Relaxed crystal structures

AuInO2 (R-3m), relaxed in HSE06:
{"group": "R-3m", "cell": {"a": 3.326, "c": 18.465}, "sites": [["Au", "3a", 0, 0, 0], ["In", "3b", 0, 0, 0.5], ["O", "6c", 0, 0, 0.1106]]}

LiInO2 (R-3m), relaxed in HSE06:
{"group": "R-3m", "cell": {"a": 3.172, "c": 14.975}, "sites": [["Li", "3a", 0, 0, 0], ["In", "3b", 0, 0, 0.5], ["O", "6c", 0, 0, 0.2458]]}
